Relaxed point defects in SrYLiS3 (Pnma)

Each is one defect in a periodic cell, named by the atoms that it adds and removes. Nearby atoms may have rearranged, and its site needn't be the most stable one. Unless it was free, the lattice is the bulk crystal's, which may come from another functional.

One interstitial H atom (HLi12S36Sr12Y12, charge +1), relaxed in r2SCAN:
73
Lattice="10.3536 0 0 0 11.9991 0 0 0 12.969" pbc="T T T"
Sr 8.054 5.007 0.01
Sr 8.054 8.992 0.009
H 4.934 1.034 0.26
S 4.196 1.003 1.396
S 4.204 4.985 1.435
S 4.204 9.014 1.434
S 0.477 1 1.574
S 0.454 5.003 1.582
S 0.455 8.995 1.581
S 7.611 2.996 2.237
S 7.626 6.999 2.245
S 7.612 11.003 2.236
Li 2.386 5.004 2.928
Li 2.387 8.995 2.928
Li 2.308 1.003 2.977
Y 4.988 6.999 3.072
Y 5.029 3.102 3.18
Y 5.031 10.897 3.177
Y 10.147 3.011 3.394
Y 10.17 6.999 3.394
Y 10.148 10.988 3.394
Li 7.564 1 3.537
Li 7.596 5.015 3.545
Li 7.596 8.985 3.544
S 2.465 2.988 4.205
S 2.456 7 4.231
S 2.467 11.014 4.202
S 5.627 1 4.872
S 5.668 5.025 4.923
S 5.668 8.976 4.921
S 9.377 0.999 5.041
S 9.392 4.996 5.056
S 9.392 9.002 5.056
Sr 2.899 0.999 6.468
Sr 7.487 2.999 6.524
Sr 2.879 5.003 6.472
Sr 7.494 7 6.533
Sr 2.879 8.995 6.471
Sr 7.487 11 6.523
S 0.977 2.999 7.908
S 0.962 7 7.902
S 0.977 11 7.907
S 4.706 3.002 8.055
S 4.704 6.999 8.066
S 4.706 10.995 8.054
S 7.912 0.999 8.73
S 7.896 4.993 8.746
S 7.897 9.005 8.745
Li 2.781 2.996 9.426
Li 2.772 6.999 9.414
Li 2.781 11.002 9.425
Y 0.198 1 9.558
Y 0.181 5.007 9.566
Y 0.182 8.992 9.566
Y 5.365 0.998 9.837
Y 5.354 4.998 9.879
Y 5.355 9 9.878
Li 7.945 2.992 10.038
Li 7.947 6.999 10.04
Li 7.946 11.006 10.037
S 2.719 5.003 10.716
S 2.719 8.995 10.716
S 2.732 1 10.752
S 9.877 3.003 11.374
S 9.882 6.999 11.383
S 9.878 10.995 11.374
S 6.135 6.998 11.541
S 6.135 2.964 11.555
S 6.136 11.03 11.553
Sr 2.166 3.053 12.916
Sr 2.281 6.999 12.938
Sr 2.169 10.944 12.915
Sr 8.173 1 12.958

One interstitial H atom (HLi12S36Sr12Y12, charge -1), loosely relaxed in r2SCAN:
73
Lattice="10.3536 0 0 0 11.9991 0 0 0 12.969" pbc="T T T"
Sr 8.037 1.013 0.035
Sr 2.27 3.004 0.003
Sr 8.085 5 0.034
Sr 2.271 6.993 0.003
Sr 8.037 8.986 0.035
S 4.193 1 1.444
S 4.184 5 1.446
S 4.193 9 1.444
S 0.36 1.184 1.489
S 0.361 8.815 1.49
S 0.466 4.999 1.577
H 1.748 11.001 2.176
S 7.627 10.999 2.227
S 7.582 3.015 2.254
S 7.583 6.984 2.254
Li 2.331 0.844 2.879
Li 2.332 9.153 2.881
Li 2.379 4.999 2.955
Y 4.958 2.984 3.11
Y 4.959 7.014 3.11
Y 4.958 10.999 3.129
Y 10.33 10.999 3.216
Y 10.146 3 3.382
Y 10.147 6.999 3.382
Li 7.6 0.982 3.527
Li 7.6 9.017 3.528
Li 7.539 4.999 3.553
S 2.432 2.973 4.231
S 2.432 7.025 4.231
S 2.537 10.998 4.516
S 5.685 1.008 4.917
S 5.623 4.999 4.924
S 5.685 8.991 4.916
S 9.419 0.98 5.008
S 9.419 9.018 5.009
S 9.35 4.999 5.06
Sr 2.882 4.998 6.439
Sr 2.916 1.02 6.508
Sr 7.481 2.988 6.475
Sr 7.482 7.012 6.475
Sr 2.914 8.977 6.509
Sr 7.556 10.999 6.45
S 0.983 3.005 7.923
S 0.984 6.994 7.924
S 0.971 10.999 7.959
S 4.717 3.009 8.07
S 4.716 6.989 8.07
S 4.725 10.998 8.084
S 7.916 1.001 8.714
S 7.91 4.999 8.708
S 7.916 8.998 8.715
Li 2.789 3.009 9.432
Li 2.788 6.989 9.432
Li 2.791 10.998 9.446
Y 0.195 1.003 9.593
Y 0.192 4.999 9.579
Y 0.195 8.996 9.594
Y 5.375 0.997 9.869
Y 5.376 4.999 9.869
Y 5.375 9 9.869
Li 7.962 3.003 10.007
Li 7.961 6.995 10.007
Li 7.96 10.999 10.008
S 2.738 1.014 10.721
S 2.738 4.999 10.731
S 2.738 8.984 10.722
S 9.873 3.013 11.371
S 9.873 6.986 11.371
S 9.86 10.999 11.392
S 6.165 3.004 11.527
S 6.166 6.993 11.527
S 6.161 10.998 11.523
Sr 2.219 10.998 12.95

One interstitial H atom (HLi12S36Sr12Y12, atomic moments summing to 0.6 μB), loosely relaxed in r2SCAN:
73
Lattice="10.3536 0 0 0 11.9991 0 0 0 12.969" pbc="T T T"
Sr 8.08 1.007 0.03
Sr 8.081 4.987 0.029
Sr 8.107 8.997 0.034
S 4.201 0.983 1.434
S 4.204 5.012 1.439
S 4.034 8.996 1.358
S 0.484 1.001 1.584
S 0.482 4.992 1.585
S 0.464 8.995 1.589
S 7.625 2.997 2.249
S 7.654 6.964 2.245
H 5.739 8.996 2.205
S 7.655 11.028 2.244
Li 2.409 0.987 2.952
Li 2.408 5.006 2.952
Li 2.351 8.996 2.991
Y 4.989 2.996 3.097
Y 5.015 7.027 3.104
Y 5.015 10.967 3.104
Y 10.17 2.997 3.4
Y 10.164 6.992 3.408
Y 10.164 10.999 3.408
Li 7.518 8.996 3.52
Li 7.577 1.008 3.554
Li 7.577 4.985 3.555
S 2.454 2.997 4.244
S 2.46 7.002 4.255
S 2.458 10.991 4.255
S 5.652 0.985 4.909
S 5.65 5.011 4.906
S 5.63 8.995 4.988
S 9.373 0.999 5.071
S 9.374 4.994 5.072
S 9.346 8.995 5.051
Sr 2.91 0.999 6.465
Sr 7.45 2.999 6.509
Sr 2.91 4.991 6.465
Sr 7.452 6.998 6.518
Sr 2.902 8.997 6.484
Sr 7.452 10.993 6.517
S 0.986 2.997 7.916
S 0.986 6.996 7.918
S 0.985 10.998 7.919
S 4.712 2.996 8.073
S 4.702 6.99 8.076
S 4.703 11.002 8.078
S 7.908 0.998 8.737
S 7.908 4.995 8.737
S 7.91 8.997 8.739
Li 2.786 2.996 9.427
Li 2.782 6.995 9.436
Li 2.782 10.998 9.437
Y 0.191 1.001 9.58
Y 0.191 4.993 9.58
Y 0.192 8.996 9.584
Y 5.371 0.993 9.885
Y 5.371 5 9.885
Y 5.369 8.996 9.885
Li 7.959 2.997 10.035
Li 7.957 6.997 10.033
Li 7.957 10.996 10.034
S 2.733 1.003 10.73
S 2.733 4.99 10.728
S 2.73 8.996 10.733
S 9.887 2.996 11.396
S 9.876 6.991 11.397
S 9.876 11.003 11.397
S 6.158 2.995 11.549
S 6.168 6.999 11.558
S 6.167 10.993 11.558
Sr 2.221 6.967 12.936
Sr 2.221 11.02 12.936
Sr 2.297 2.999 12.962
